Relaxed crystal structures

LuFe2Si2 (I4/mmm), relaxed in r2SCAN:
{"group": "I4/mmm", "cell": {"a": 3.788, "c": 10.427}, "sites": [["Lu", "2a", 0, 0, 0], ["Fe", "4d", 0, 0.5, 0.25], ["Si", "4e", 0, 0, 0.388]]}

LuFe2Si2 (I4/mmm), no spin, relaxed in r2SCAN:
{"group": "I4/mmm", "cell": {"a": 3.905, "c": 9.317}, "sites": [["Lu", "2a", 0, 0, 0], ["Fe", "4d", 0, 0.5, 0.25], ["Si", "4e", 0, 0, 0.3661]]}

ScFe2Si2 (Pbcm), no spin, relaxed in r2SCAN:
{"group": "Pbcm", "cell": {"a": 7.376, "b": 6.98, "c": 4.951}, "sites": [["Sc", "4d", 0.2481, 0.4071, 0.25], ["Fe", "4d", 0.1169, 0.0094, 0.25], ["Fe", "4c", 0.6155, 0.25, 0], ["Si", "4d", 0.4185, 0.0498, 0.25], ["Si", "4c", 0.9504, 0.25, 0]]}
